Relaxed point defects in BaAl4Sb2O12 (I4/m)

Each is one defect in a periodic cell, named by the atoms that it adds and removes. Nearby atoms may have rearranged, and its site needn't be the most stable one. Unless it was free, the lattice is the bulk crystal's, which may come from another functional.

One O vacancy (Al24Ba6O71Sb12, charge +2), loosely relaxed in r2SCAN:
113
Lattice="-9.8801 0 0 0 -9.8801 0 -4.9401 -4.9401 13.1766" pbc="T T T"
O -6.614 -6.984 1.373
Al -1.482 -3.322 1.45
Al -6.588 -1.505 1.446
O -3.247 -10.261 1.526
O -6.686 -9.483 1.488
Al -3.22 -8.415 1.479
O -10.19 -6.673 1.504
O -2.888 -6.508 1.48
O -6.94 -3.421 1.467
O -9.496 -3.309 1.532
O -3.399 -2.949 1.47
Al -8.397 -6.395 1.607
Ba -9.933 -9.958 1.971
Ba -4.891 -4.927 2.532
O -4.587 -8.202 2.815
O -1.651 -4.587 2.847
O -5.324 -1.642 2.838
O -1.996 -8.344 2.93
O -8.337 -7.827 2.904
O -8.185 -5.258 2.944
O -1.552 -2.026 2.901
Al -3.465 -1.644 2.931
O -7.869 -1.54 2.897
Al -6.452 -8.24 2.962
Al -1.628 -6.438 2.952
Al -8.235 -3.42 2.962
Sb -6.54 -11.356 4.397
O -3.391 -10.344 4.369
O -6.515 -9.406 4.385
Sb -3.36 -8.395 4.391
O -6.425 -6.914 4.381
O -10.347 -6.5 4.395
Sb -8.406 -6.544 4.448
O -2.975 -6.417 4.372
O -9.414 -3.357 4.397
O -6.907 -3.447 4.392
Sb -11.362 -3.349 4.388
O -3.473 -2.973 4.365
Al -3.46 -11.518 5.816
Al -11.529 -6.425 5.847
O -11.441 -11.89 5.854
O -5.311 -11.543 5.923
O -7.879 -11.418 5.866
O -11.899 -8.323 5.86
Al -6.428 -8.25 5.858
O -4.581 -8.204 5.921
O -8.332 -7.885 5.888
O -8.207 -5.305 5.95
O -11.552 -4.573 5.917
Al -8.245 -3.444 5.851
Ba -4.963 -4.945 6.3
Ba -9.903 -9.886 6.867
O -3.266 -10.245 7.222
O -10.25 -6.603 7.249
Al -6.589 -11.365 7.326
O -6.611 -9.513 7.256
Al -3.305 -8.385 7.322
O -6.501 -6.949 7.318
O -2.938 -6.479 7.307
O -6.959 -3.383 7.312
Al -11.368 -3.31 7.314
O -9.521 -3.264 7.252
O -3.393 -2.947 7.285
Al -8.4 -6.577 7.357
Sb -3.464 -11.484 8.723
O -11.364 -11.855 8.791
O -7.915 -11.356 8.8
O -5.406 -11.44 8.778
O -11.846 -8.387 8.78
Sb -6.421 -8.288 8.785
O -4.473 -8.298 8.776
O -8.412 -7.914 8.808
Sb -11.477 -6.415 8.776
O -8.33 -5.404 8.804
O -11.454 -4.466 8.788
Sb -8.298 -3.454 8.781
O -6.935 -13.284 10.244
Al -11.391 -13.181 10.211
Al -6.567 -11.378 10.22
O -13.124 -10.199 10.229
Al -13.175 -8.36 10.21
Al -8.404 -6.585 10.242
O -13.276 -12.767 10.268
O -6.591 -9.527 10.325
O -6.49 -6.965 10.272
O -10.263 -6.582 10.335
O -12.808 -6.481 10.274
O -9.526 -13.142 10.358
Ba -9.83 -9.868 10.643
Ba -4.994 -5.018 11.202
Al -13.337 -11.335 11.566
O -4.555 -8.249 11.639
O -8.188 -5.321 11.647
Al -8.16 -13.355 11.694
O -5.25 -11.613 11.669
O -7.827 -11.448 11.692
O -11.88 -8.361 11.704
Al -6.421 -8.262 11.723
O -8.338 -7.888 11.702
Al -11.528 -6.445 11.727
O -11.626 -4.542 11.684
O -11.554 -11.924 11.8
O -6.841 -13.363 13.175
Sb -11.151 -13.264 13.175
O -9.287 -13.235 13.175
Sb -6.52 -11.372 13.175
O -13.284 -10.435 13.175
O -6.478 -9.431 13.175
Sb -13.214 -8.412 13.174
O -6.405 -6.937 13.174
Sb -8.389 -6.56 13.175
O -12.849 -6.433 13.174
O -10.348 -6.443 13.174

One Al vacancy (Al23Ba6O72Sb12, charge -3), loosely relaxed in r2SCAN:
113
Lattice="-9.8801 0 0 0 -9.8801 0 -4.9401 -4.9401 13.1766" pbc="T T T"
Sb -6.501 -8.255 0.028
Sb -1.585 -6.43 0.043
Sb -3.47 -1.609 0
Al -3.36 -8.39 1.441
Al -6.606 -1.495 1.447
O -3.298 -10.259 1.527
O -6.66 -9.552 1.533
O -6.327 -7.047 1.508
O -3.026 -6.491 1.466
O -6.949 -3.362 1.474
O -9.509 -3.265 1.532
Al -1.471 -3.287 1.451
O -3.396 -2.943 1.476
O -10.352 -6.681 1.562
Ba -9.762 -9.559 1.799
Ba -5.131 -5.022 2.442
O -4.571 -8.276 2.889
O -2.037 -8.337 2.922
Al -6.449 -8.248 2.928
Al -1.653 -6.422 2.92
O -1.669 -4.553 2.866
Al -8.258 -3.446 2.944
O -1.558 -1.987 2.909
O -5.314 -1.671 2.863
Al -3.461 -1.643 2.931
O -7.88 -1.547 2.937
O -8.074 -5.207 3.001
O -8.277 -8.079 3.166
Sb -8.381 -6.534 4.299
Sb -6.538 -11.34 4.4
O -3.372 -10.362 4.408
O -6.407 -9.419 4.435
Sb -3.344 -8.409 4.394
O -6.356 -6.896 4.432
O -10.355 -6.495 4.387
O -2.976 -6.415 4.41
Sb -11.353 -3.313 4.381
O -9.411 -3.319 4.418
O -3.462 -2.963 4.412
O -6.878 -3.418 4.455
Al -6.415 -8.206 5.835
Al -11.508 -6.413 5.825
Al -8.227 -3.462 5.844
O -11.423 -11.871 5.881
Al -3.456 -11.52 5.851
O -7.868 -11.406 5.901
O -11.877 -8.334 5.875
O -8.304 -7.836 5.897
O -8.211 -5.305 5.922
O -11.539 -4.55 5.922
O -5.305 -11.546 5.95
O -4.548 -8.206 5.952
Ba -4.944 -4.937 6.215
Ba -9.843 -9.837 6.855
O -10.254 -6.604 7.243
Al -6.572 -11.351 7.337
O -3.27 -10.254 7.255
O -6.6 -9.49 7.257
Al -3.291 -8.396 7.332
O -6.46 -6.915 7.324
Al -8.388 -6.558 7.294
O -2.933 -6.476 7.297
O -6.93 -3.389 7.319
Al -11.351 -3.285 7.329
O -9.494 -3.263 7.253
O -3.386 -2.938 7.302
O -11.344 -11.846 8.774
Sb -3.457 -11.488 8.791
O -5.414 -11.436 8.788
O -7.906 -11.348 8.788
O -11.85 -8.4 8.766
Sb -6.416 -8.261 8.783
O -4.465 -8.311 8.781
O -8.403 -7.905 8.771
Sb -11.483 -6.412 8.774
O -8.325 -5.409 8.776
O -11.42 -4.463 8.774
Sb -8.267 -3.458 8.787
O -13.272 -12.838 10.216
Al -13.182 -8.398 10.243
Al -8.404 -6.586 10.23
O -12.822 -6.474 10.233
O -6.946 -13.276 10.262
Al -11.363 -13.191 10.259
O -9.5 -13.137 10.304
Al -6.584 -11.361 10.259
O -13.16 -10.256 10.296
O -6.608 -9.499 10.311
O -6.502 -6.936 10.255
O -10.253 -6.62 10.296
Ba -9.914 -9.911 10.705
Ba -4.91 -4.933 11.311
O -5.339 -11.562 11.631
O -4.576 -8.164 11.614
O -8.224 -5.327 11.625
O -11.487 -4.586 11.622
Al -8.263 -13.341 11.742
O -11.43 -11.893 11.675
O -7.878 -11.426 11.708
O -11.876 -8.309 11.654
Al -6.421 -8.238 11.726
O -8.343 -7.885 11.685
Al -11.525 -6.42 11.725
Al -13.366 -11.549 11.787
O -13.383 -13.065 12.927
O -13.246 -10.321 13.059
O -12.851 -6.447 13.147
O -6.956 -13.362 13.164
O -9.45 -13.318 13.151
O -6.507 -9.403 13.17
Sb -13.219 -8.462 13.17
O -6.432 -6.914 13.155
O -10.354 -6.53 13.173

One Al vacancy (Al23Ba6O72Sb12, charge -2, atomic moments summing to 0.9 μB), loosely relaxed in r2SCAN:
113
Lattice="-9.8801 0 0 0 -9.8801 0 -4.9401 -4.9401 13.1766" pbc="T T T"
Sb -6.51 -8.292 0
Sb -1.602 -6.416 0.026
Al -3.347 -8.388 1.441
Al -6.599 -1.498 1.446
O -3.299 -10.252 1.526
O -6.644 -9.543 1.535
O -6.333 -7.042 1.519
O -3.016 -6.478 1.471
O -6.946 -3.373 1.475
O -9.506 -3.268 1.533
Al -1.472 -3.279 1.451
O -3.394 -2.937 1.479
O -10.344 -6.668 1.557
Ba -9.779 -9.626 1.807
Ba -5.073 -4.951 2.499
O -4.569 -8.254 2.875
O -2.033 -8.324 2.912
Al -1.658 -6.405 2.934
O -1.669 -4.547 2.863
Al -8.257 -3.445 2.942
O -1.551 -1.981 2.906
O -5.313 -1.672 2.86
Al -3.457 -1.635 2.931
O -7.877 -1.547 2.93
Al -6.437 -8.267 2.952
O -8.094 -5.226 2.973
O -8.264 -8.055 3.125
Sb -8.382 -6.529 4.318
Sb -6.538 -11.353 4.401
O -3.376 -10.353 4.4
O -6.419 -9.424 4.433
Sb -3.336 -8.402 4.398
O -6.363 -6.902 4.421
O -10.35 -6.495 4.383
O -2.973 -6.411 4.405
O -6.882 -3.432 4.439
Sb -11.353 -3.308 4.384
O -9.409 -3.328 4.41
O -3.461 -2.958 4.402
Al -3.454 -11.517 5.849
Al -6.415 -8.211 5.842
Al -11.504 -6.412 5.83
Al -8.229 -3.462 5.845
O -11.422 -11.867 5.878
O -5.305 -11.547 5.944
O -7.868 -11.412 5.892
O -11.874 -8.331 5.871
O -4.55 -8.205 5.944
O -8.308 -7.845 5.881
O -8.21 -5.306 5.922
O -11.539 -4.551 5.918
Ba -4.943 -4.936 6.241
Ba -9.848 -9.844 6.857
O -10.253 -6.606 7.245
Al -6.573 -11.354 7.335
O -3.271 -10.253 7.253
O -6.601 -9.493 7.255
Al -3.292 -8.397 7.332
O -6.467 -6.923 7.32
Al -8.39 -6.562 7.297
O -2.932 -6.479 7.297
O -6.933 -3.389 7.317
Al -11.353 -3.287 7.327
O -9.497 -3.262 7.252
O -3.386 -2.936 7.301
O -11.347 -11.848 8.777
Sb -3.46 -11.487 8.788
O -5.415 -11.437 8.789
O -7.907 -11.347 8.786
O -11.851 -8.406 8.77
Sb -6.417 -8.264 8.784
O -4.466 -8.315 8.782
O -8.403 -7.904 8.77
Sb -11.483 -6.416 8.775
O -8.327 -5.409 8.777
O -11.423 -4.467 8.772
Sb -8.269 -3.458 8.786
Al -11.364 -13.191 10.247
O -13.27 -12.836 10.222
Al -13.184 -8.405 10.242
Al -8.404 -6.583 10.23
O -12.818 -6.485 10.24
O -6.951 -13.271 10.266
O -9.504 -13.134 10.306
Al -6.586 -11.359 10.253
O -13.16 -10.262 10.304
O -6.61 -9.499 10.313
O -6.501 -6.937 10.257
O -10.254 -6.628 10.3
Ba -9.906 -9.903 10.695
Ba -4.917 -4.941 11.294
O -5.34 -11.558 11.636
O -4.574 -8.179 11.623
O -8.232 -5.317 11.632
O -11.486 -4.597 11.611
Al -8.268 -13.333 11.736
O -11.435 -11.896 11.689
O -7.888 -11.419 11.707
O -11.877 -8.328 11.666
Al -6.422 -8.235 11.724
O -8.34 -7.881 11.688
Al -11.523 -6.435 11.722
Al -13.368 -11.557 11.779
O -13.383 -13.065 12.946
O -13.253 -10.341 13.089
O -9.461 -13.288 13.168
O -6.959 -13.349 13.172
O -6.506 -9.398 13.175
Sb -13.22 -8.456 13.171
O -6.429 -6.908 13.16
O -10.353 -6.526 13.173
Sb -8.408 -6.548 13.175
O -12.848 -6.446 13.154

One Sb vacancy (Al24Ba6O72Sb11, charge -5), loosely relaxed in r2SCAN:
113
Lattice="-9.8801 0 0 0 -9.8801 0 -4.9401 -4.9401 13.1766" pbc="T T T"
Sb -6.469 -8.403 -0.001
O -4.487 -8.331 -0.001
O -8.381 -5.531 -0.001
O -1.54 -1.93 -0.001
O -5.404 -1.584 -0.001
Sb -3.493 -1.604 -0.001
O -7.859 -1.185 -0.001
Al -3.303 -8.39 1.444
Al -8.398 -6.55 1.387
Al -1.456 -3.292 1.435
Al -6.694 -1.582 1.369
O -3.292 -10.24 1.539
O -6.499 -7.021 1.469
O -2.942 -6.486 1.471
O -3.384 -2.926 1.5
O -6.517 -9.549 1.6
O -10.278 -6.633 1.565
O -6.846 -3.343 1.652
O -9.66 -3.051 1.685
Ba -9.788 -10.102 1.771
Ba -5.106 -4.872 2.39
Al -8.312 -3.455 2.66
O -8.211 -5.325 2.85
Al -6.418 -8.268 2.931
O -2.004 -8.332 2.918
O -4.554 -8.196 2.881
O -8.332 -7.906 2.928
Al -1.662 -6.415 2.931
O -1.714 -4.56 2.881
O -5.279 -1.631 2.908
O -1.636 -1.918 3.007
Al -3.473 -1.625 2.958
O -7.886 -1.516 2.986
Sb -6.53 -11.389 4.384
O -3.386 -10.339 4.433
O -6.476 -9.414 4.419
Sb -3.32 -8.401 4.394
O -6.406 -6.914 4.394
O -10.354 -6.492 4.389
Sb -8.399 -6.55 4.359
O -2.961 -6.415 4.414
O -9.375 -3.398 4.393
Sb -11.323 -3.308 4.377
O -6.808 -3.481 4.53
O -3.459 -2.972 4.457
Al -6.405 -8.241 5.844
Al -11.512 -6.408 5.846
Al -8.202 -3.464 5.814
O -11.406 -11.874 5.897
Al -3.45 -11.526 5.862
O -7.863 -11.417 5.892
O -11.859 -8.338 5.857
O -4.542 -8.209 5.938
O -8.327 -7.88 5.857
O -8.198 -5.328 5.912
O -11.536 -4.549 5.918
O -5.301 -11.519 5.957
Ba -4.923 -4.918 6.218
Ba -9.863 -9.857 6.956
O -10.24 -6.578 7.217
O -9.482 -3.269 7.236
Al -6.572 -11.349 7.327
O -3.258 -10.269 7.261
O -6.595 -9.489 7.256
O -6.466 -6.934 7.277
Al -8.39 -6.585 7.312
O -2.923 -6.477 7.282
O -6.919 -3.399 7.316
Al -11.345 -3.301 7.33
O -3.387 -2.941 7.317
Al -3.262 -8.405 7.359
O -11.746 -8.422 8.643
O -8.398 -7.912 8.717
O -8.325 -5.399 8.741
O -11.346 -11.855 8.78
Sb -3.459 -11.489 8.813
O -7.9 -11.355 8.759
O -5.414 -11.432 8.785
O -4.435 -8.337 8.781
Sb -6.382 -8.248 8.796
Sb -11.469 -6.45 8.79
O -11.416 -4.474 8.755
Sb -8.26 -3.461 8.78
Al -11.357 -13.209 10.243
O -13.271 -12.846 10.245
Al -6.602 -11.355 10.242
O -6.575 -6.859 10.167
Al -8.413 -6.565 10.216
O -12.826 -6.457 10.187
O -6.944 -13.272 10.256
O -9.493 -13.137 10.293
O -13.149 -10.266 10.324
O -6.654 -9.499 10.292
O -10.218 -6.572 10.265
Al -13.252 -8.396 10.514
Ba -10.047 -9.811 10.784
Ba -4.847 -5.161 11.402
O -11.786 -8.284 11.522
O -4.719 -7.992 11.489
O -5.338 -11.573 11.608
O -8.231 -5.3 11.636
O -11.457 -4.61 11.574
Al -8.244 -13.33 11.73
O -11.438 -11.962 11.705
O -7.882 -11.426 11.702
Al -6.396 -8.231 11.738
O -8.323 -7.865 11.675
Al -13.338 -11.492 11.789
Al -11.635 -6.523 11.805
O -6.928 -13.335 13.175
O -13.375 -13.024 13.173
Sb -6.51 -11.349 13.175
O -6.563 -9.407 13.175

One Sb vacancy (Al24Ba6O72Sb11, charge -4, atomic moments summing to 0.9 μB), loosely relaxed in r2SCAN:
113
Lattice="-9.8801 0 0 0 -9.8801 0 -4.9401 -4.9401 13.1766" pbc="T T T"
O -1.53 -1.935 -0.001
O -5.4 -1.587 -0.001
Sb -3.483 -1.607 -0.001
Al -3.299 -8.395 1.446
Al -8.393 -6.551 1.403
Al -1.45 -3.291 1.439
Al -6.668 -1.574 1.388
O -3.289 -10.244 1.538
O -6.49 -7.002 1.473
O -2.942 -6.488 1.475
O -3.385 -2.93 1.497
O -6.538 -9.541 1.578
O -10.27 -6.62 1.55
O -6.856 -3.346 1.643
O -9.639 -3.073 1.686
Ba -9.813 -10.07 1.803
Ba -5.065 -4.884 2.434
Al -8.307 -3.447 2.71
Al -6.418 -8.266 2.931
O -2 -8.334 2.915
O -4.554 -8.204 2.874
O -8.331 -7.898 2.92
Al -1.653 -6.417 2.932
O -8.212 -5.322 2.853
O -1.711 -4.563 2.879
O -5.289 -1.642 2.898
O -1.628 -1.936 2.993
Al -3.474 -1.63 2.953
O -7.885 -1.511 2.977
Sb -6.536 -11.381 4.386
O -3.388 -10.342 4.424
O -6.479 -9.412 4.413
Sb -3.321 -8.402 4.394
O -6.408 -6.916 4.392
O -10.352 -6.495 4.389
Sb -8.399 -6.547 4.365
O -2.96 -6.419 4.408
O -9.386 -3.391 4.396
Sb -11.333 -3.316 4.381
O -3.463 -2.971 4.446
O -6.842 -3.473 4.495
Al -6.408 -8.241 5.843
Al -11.514 -6.412 5.845
Al -8.212 -3.462 5.818
O -11.413 -11.877 5.893
Al -3.454 -11.525 5.859
O -7.868 -11.417 5.892
O -11.863 -8.339 5.861
O -4.547 -8.209 5.933
O -8.328 -7.88 5.858
O -8.202 -5.325 5.914
O -11.54 -4.554 5.921
O -5.306 -11.526 5.95
Ba -4.928 -4.924 6.218
Ba -9.868 -9.864 6.955
O -10.245 -6.586 7.223
O -9.488 -3.268 7.241
Al -6.574 -11.352 7.328
O -3.261 -10.266 7.259
O -6.599 -9.493 7.253
O -6.473 -6.936 7.281
Al -8.394 -6.584 7.314
O -2.927 -6.479 7.282
O -6.923 -3.399 7.312
Al -11.349 -3.302 7.331
O -3.389 -2.941 7.316
Al -3.272 -8.403 7.356
O -11.781 -8.415 8.679
O -8.403 -7.911 8.728
O -11.349 -11.858 8.782
Sb -3.459 -11.488 8.808
O -7.901 -11.358 8.766
O -5.413 -11.434 8.784
Sb -6.392 -8.255 8.793
O -4.445 -8.331 8.778
Sb -11.475 -6.444 8.787
O -8.328 -5.402 8.75
O -11.418 -4.474 8.76
Sb -8.262 -3.461 8.78
Al -11.358 -13.208 10.243
Al -6.594 -11.356 10.242
O -6.567 -6.875 10.182
Al -8.413 -6.57 10.221
O -12.824 -6.452 10.197
O -6.94 -13.273 10.259
O -9.495 -13.144 10.3
O -13.271 -12.839 10.253
O -13.151 -10.263 10.32
O -6.651 -9.502 10.295
O -10.229 -6.584 10.277
Al -13.247 -8.389 10.464
Ba -10.005 -9.824 10.74
Ba -4.872 -5.129 11.371
O -11.796 -8.288 11.532
O -4.699 -8.014 11.489
O -5.33 -11.561 11.623
O -8.229 -5.304 11.637
O -11.478 -4.602 11.596
Al -8.239 -13.336 11.728
O -11.43 -11.943 11.7
O -7.882 -11.428 11.699
Al -6.389 -8.23 11.735
O -8.325 -7.87 11.678
Al -13.333 -11.493 11.769
Al -11.608 -6.515 11.786
Sb -11.392 -13.306 13.175
O -9.419 -13.265 13.175
O -6.922 -13.336 13.175
O -13.363 -12.996 13.175
Sb -6.523 -11.347 13.175
O -13.292 -10.46 13.174
O -6.552 -9.404 13.175
O -12.792 -6.178 13.175

One interstitial O atom (Al24Ba6O73Sb12, charge -1, atomic moments summing to 0.8 μB), relaxed in r2SCAN:
115
Lattice="-9.8801 0 0 0 -9.8801 0 -4.9401 -4.9401 13.1766" pbc="T T T"
Sb -6.417 -8.274 -0.001
Sb -3.46 -1.617 -0.001
O -3.277 -10.261 1.526
O -6.6 -9.51 1.526
Al -3.311 -8.396 1.452
O -6.477 -6.939 1.467
O -10.259 -6.605 1.525
Al -8.398 -6.58 1.452
O -2.953 -6.468 1.458
O -6.924 -3.423 1.458
O -9.498 -3.286 1.525
Al -1.479 -3.311 1.452
O -3.4 -2.952 1.467
Al -6.566 -1.495 1.453
Ba -9.879 -9.886 1.936
Ba -4.938 -4.946 2.517
O -2.043 -8.298 2.879
Al -6.422 -8.245 2.938
O -4.573 -8.216 2.863
O -8.311 -7.858 2.894
Al -1.645 -6.424 2.935
O -8.213 -5.318 2.859
O -1.664 -4.573 2.858
Al -8.231 -3.467 2.935
O -1.566 -2.033 2.894
O -5.304 -1.675 2.862
O -7.834 -1.593 2.88
Al -3.455 -1.646 2.938
Sb -6.559 -11.362 4.39
O -3.375 -10.357 4.391
O -9.882 -9.888 4.391
O -6.501 -9.415 4.391
Sb -3.318 -8.409 4.391
O -6.415 -6.913 4.391
Sb -8.408 -6.561 4.391
O -10.356 -6.502 4.391
O -2.975 -6.411 4.391
O -6.902 -3.481 4.39
O -9.401 -3.389 4.39
Sb -11.348 -3.33 4.391
O -3.462 -2.978 4.391
Al -3.454 -11.527 5.843
Al -6.422 -8.245 5.843
Al -11.526 -6.424 5.846
Al -8.231 -3.467 5.846
O -11.446 -11.913 5.887
O -5.304 -11.556 5.919
O -7.834 -11.473 5.901
O -11.923 -8.297 5.902
O -4.573 -8.216 5.919
O -8.311 -7.858 5.887
O -8.213 -5.318 5.923
O -11.545 -4.573 5.923
Ba -4.938 -4.945 6.264
Ba -9.879 -9.886 6.846
Al -6.566 -11.375 7.328
O -3.277 -10.261 7.255
O -6.6 -9.511 7.255
Al -3.311 -8.396 7.329
O -6.477 -6.939 7.314
O -10.259 -6.604 7.257
Al -8.399 -6.58 7.33
O -2.954 -6.468 7.323
O -6.924 -3.423 7.323
Al -11.359 -3.311 7.33
O -9.498 -3.286 7.256
O -3.4 -2.952 7.314
O -11.359 -11.869 8.79
Sb -3.46 -11.497 8.783
O -7.89 -11.372 8.79
O -5.406 -11.447 8.788
O -11.868 -8.399 8.791
Sb -6.417 -8.274 8.782
O -4.471 -8.324 8.788
O -8.398 -7.903 8.79
Sb -11.494 -6.419 8.785
O -8.32 -5.418 8.789
O -11.437 -4.473 8.789
Sb -8.263 -3.472 8.785
Al -11.36 -13.186 10.238
Al -6.577 -11.369 10.236
Al -13.181 -8.402 10.236
Al -8.397 -6.585 10.238
O -6.938 -13.284 10.273
O -9.501 -13.158 10.315
O -13.275 -12.825 10.269
O -13.151 -10.262 10.314
O -6.606 -9.509 10.314
O -6.482 -6.946 10.269
O -10.256 -6.613 10.316
O -12.82 -6.486 10.273
Ba -9.878 -9.886 10.612
Ba -4.939 -4.945 11.346
O -5.316 -11.553 11.642
O -4.561 -8.218 11.642
O -8.212 -5.321 11.644
O -11.546 -4.569 11.644
Al -8.24 -13.341 11.722
O -11.422 -11.886 11.689
Al -13.337 -11.525 11.72
O -7.879 -11.426 11.686
O -11.878 -8.345 11.685
Al -6.42 -8.246 11.72
O -8.335 -7.885 11.689
Al -11.517 -6.429 11.722
O -9.411 -13.264 13.171
O -6.927 -13.339 13.167
O -13.338 -12.843 13.168
Sb -6.554 -11.359 13.173
O -13.261 -10.358 13.169
O -6.496 -9.413 13.169
Sb -13.203 -8.411 13.173
O -6.419 -6.928 13.168
O -10.346 -6.507 13.171
O -12.83 -6.432 13.168

One interstitial Al atom (Al25Ba6O72Sb12, charge +3), loosely relaxed in r2SCAN:
115
Lattice="-9.8801 0 0 0 -9.8801 0 -4.9401 -4.9401 13.1766" pbc="T T T"
O -1.97 -8.391 0.005
O -4.471 -8.33 0.002
O -8.267 -5.396 0.005
O -1.572 -4.454 0
O -1.427 -1.951 0.03
Sb -3.4 -1.57 0.005
Al -6.526 -1.456 1.335
Al -8.383 -6.578 1.438
Al -1.427 -3.285 1.423
O -6.646 -9.526 1.533
Al -3.316 -8.37 1.451
O -6.486 -6.965 1.478
O -10.244 -6.606 1.53
O -2.934 -6.485 1.474
O -9.489 -3.346 1.528
O -6.971 -3.288 1.542
O -3.267 -10.225 1.559
Ba -9.91 -9.68 1.55
O -3.291 -2.834 1.594
Ba -4.951 -4.99 2.459
O -1.718 -4.572 2.804
O -2.005 -8.323 2.925
Al -6.437 -8.247 2.929
O -4.578 -8.206 2.861
O -8.353 -7.901 2.898
Al -1.634 -6.451 2.921
O -8.172 -5.358 2.864
Al -8.238 -3.564 2.898
O -5.444 -1.622 2.857
Al -3.572 -1.552 2.94
O -1.244 -1.951 3.115
O -8.284 -1.503 3.131
Sb -6.656 -11.324 4.39
O -3.424 -10.328 4.391
O -6.549 -9.41 4.391
Sb -3.349 -8.365 4.39
O -6.428 -6.939 4.39
Sb -8.41 -6.602 4.391
O -10.358 -6.441 4.39
O -2.966 -6.378 4.39
O -9.476 -3.513 4.39
Sb -1.655 -3.507 4.391
O -6.994 -3.412 4.391
O -3.514 -2.894 4.39
Al -9.662 -1.708 4.391
O -11.126 -11.832 5.67
O -8.284 -11.385 5.651
Al -3.57 -11.432 5.842
O -5.445 -11.503 5.924
O -11.886 -8.323 5.857
Al -6.436 -8.247 5.852
O -4.578 -8.206 5.921
O -8.352 -7.901 5.883
Al -11.514 -6.451 5.859
O -8.172 -5.359 5.917
Al -8.239 -3.564 5.882
O -11.599 -4.572 5.976
Ba -4.951 -4.99 6.319
O -3.267 -10.225 7.223
Ba -9.909 -9.678 7.223
O -6.648 -9.526 7.249
O -6.973 -3.287 7.239
O -3.292 -2.834 7.189
Al -3.316 -8.37 7.331
O -6.486 -6.966 7.303
O -10.244 -6.606 7.251
Al -8.383 -6.578 7.342
O -2.934 -6.486 7.307
O -9.489 -3.347 7.253
Al -6.527 -11.336 7.447
Al -11.307 -3.283 7.357
O -11.307 -11.831 8.752
Sb -3.401 -11.451 8.777
O -5.352 -11.448 8.808
O -7.885 -11.347 8.79
O -11.849 -8.391 8.777
Sb -6.417 -8.278 8.793
O -4.47 -8.329 8.78
O -8.4 -7.898 8.797
Sb -11.476 -6.402 8.786
O -8.267 -5.396 8.776
O -11.453 -4.453 8.781
Sb -8.266 -3.45 8.797
O -6.921 -13.256 10.249
Al -11.342 -13.18 10.243
O -13.238 -12.798 10.226
Al -13.168 -8.391 10.231
Al -8.376 -6.563 10.243
O -9.492 -13.15 10.319
Al -6.55 -11.358 10.262
O -13.111 -10.239 10.313
O -6.6 -9.508 10.319
O -6.476 -6.947 10.263
O -10.23 -6.589 10.304
O -12.799 -6.492 10.256
Ba -9.852 -9.878 10.818
Ba -4.912 -4.937 11.154
O -4.551 -8.21 11.639
O -8.172 -5.299 11.645
O -11.54 -4.569 11.639
Al -8.229 -13.332 11.728
O -11.416 -11.888 11.695
Al -13.317 -11.503 11.715
O -5.29 -11.53 11.653
O -7.86 -11.432 11.701
O -11.859 -8.317 11.709
Al -6.402 -8.24 11.715
O -8.297 -7.857 11.733
Al -11.489 -6.419 11.696
Sb -11.357 -13.219 13.165
O -13.339 -12.837 13.161
Sb -6.537 -11.343 13.171
Sb -13.204 -8.389 13.16
O -10.291 -6.508 13.15
O -12.824 -6.407 13.168
